Relaxed point defects in ScAuHf2N2 (P63/mmc)

Each is one defect in a periodic cell, named by the atoms that it adds and removes. Nearby atoms may have rearranged, and its site needn't be the most stable one. Unless it was free, the lattice is the bulk crystal's, which may come from another functional.

One N vacancy (Au18Hf36N35Sc18), relaxed in LDA:
107
Lattice="-9.5582 0 0 4.7791 -8.2776 0 0 0 18.7298" pbc="T T T"
Sc -1.595 -8.276 0.003
Sc 1.595 -8.276 0.003
Sc 0 -5.518 0
Sc -4.779 -2.762 0.003
Sc -1.593 -2.759 0
Sc 1.593 -2.759 0
N -3.186 -7.358 1.319
N 0 -7.356 1.32
N 3.186 -7.358 1.319
N -4.779 -4.598 1.319
N -1.595 -4.6 1.318
N 1.595 -4.6 1.318
N -6.374 -1.841 1.32
N -3.184 -1.841 1.32
N 0 -1.837 1.318
Hf -4.779 -6.438 2.476
Hf -1.593 -6.437 2.491
Hf 1.593 -6.437 2.491
Hf -6.373 -3.679 2.491
Hf -3.185 -3.679 2.491
Hf 0 -3.679 2.477
Hf -7.966 -0.921 2.491
Hf -4.779 -0.92 2.477
Hf -1.592 -0.921 2.491
Au -4.779 -8.258 4.682
Au -6.355 -5.528 4.682
Au -3.203 -5.528 4.682
Au 0 -5.502 4.679
Au -1.579 -2.767 4.679
Au 1.579 -2.767 4.679
Au -4.779 -2.738 4.673
Au -6.354 -0.011 4.673
Au -3.204 -0.011 4.673
Hf -4.779 -6.438 6.907
Hf -1.586 -6.444 6.864
Hf 1.586 -6.444 6.864
Hf -6.37 -3.67 6.864
Hf -3.188 -3.67 6.864
Hf 0 -3.679 6.895
Hf -7.957 -0.922 6.864
Hf -4.779 -0.92 6.9
Hf -1.601 -0.922 6.864
N -3.187 -7.357 8.058
N 0 -7.356 8.05
N 3.187 -7.357 8.058
N -4.779 -4.6 8.058
N -1.603 -4.605 8.055
N 1.603 -4.605 8.055
N -6.374 -1.84 8.05
N -3.185 -1.84 8.05
N 0 -1.828 8.055
Sc -3.133 -5.488 9.333
Sc 3.133 -5.488 9.333
Sc 0 -0.061 9.333
Sc -1.602 -8.272 9.37
Sc 1.602 -8.272 9.37
Sc 0 -5.525 9.364
Sc -7.959 -2.756 9.364
Sc -4.779 -2.77 9.37
Sc -1.599 -2.756 9.364
N -1.603 -6.437 10.69
N 1.603 -6.437 10.69
N -6.368 -3.689 10.69
N -3.19 -3.689 10.69
N 0 -3.679 10.678
N -7.972 -0.912 10.69
N -4.779 -0.92 10.683
N -1.586 -0.912 10.69
Hf 0 -7.361 11.848
Hf -1.594 -4.599 11.834
Hf 1.594 -4.599 11.834
Hf -6.369 -1.838 11.848
Hf -3.189 -1.838 11.848
Hf 0 -1.839 11.834
Hf -3.144 -7.382 11.93
Hf 3.144 -7.382 11.93
Hf -4.779 -4.55 11.93
Au -3.174 -5.511 14.043
Au 0 -5.53 14.043
Au 3.174 -5.511 14.043
Au -7.955 -2.754 14.043
Au -1.603 -2.754 14.043
Au 0 -0.014 14.043
Au -4.779 -2.724 14.067
Au -6.341 -0.018 14.067
Au -3.217 -0.018 14.067
Hf -3.185 -7.358 16.243
Hf 3.185 -7.358 16.243
Hf -4.779 -4.598 16.243
Hf -1.59 -4.597 16.24
Hf 1.59 -4.597 16.24
Hf 0 -1.843 16.24
Hf 0 -7.358 16.259
Hf -6.372 -1.84 16.259
Hf -3.186 -1.84 16.259
N -4.779 -6.438 17.408
N -1.595 -6.438 17.413
N 1.595 -6.438 17.413
N -6.371 -3.681 17.413
N -3.187 -3.681 17.413
N 0 -3.679 17.411
N -7.966 -0.918 17.413
N -4.779 -0.92 17.424
N -1.592 -0.918 17.413
Sc -3.185 -5.518 18.727
Sc 3.185 -5.518 18.727
Sc 0 -0.001 18.727
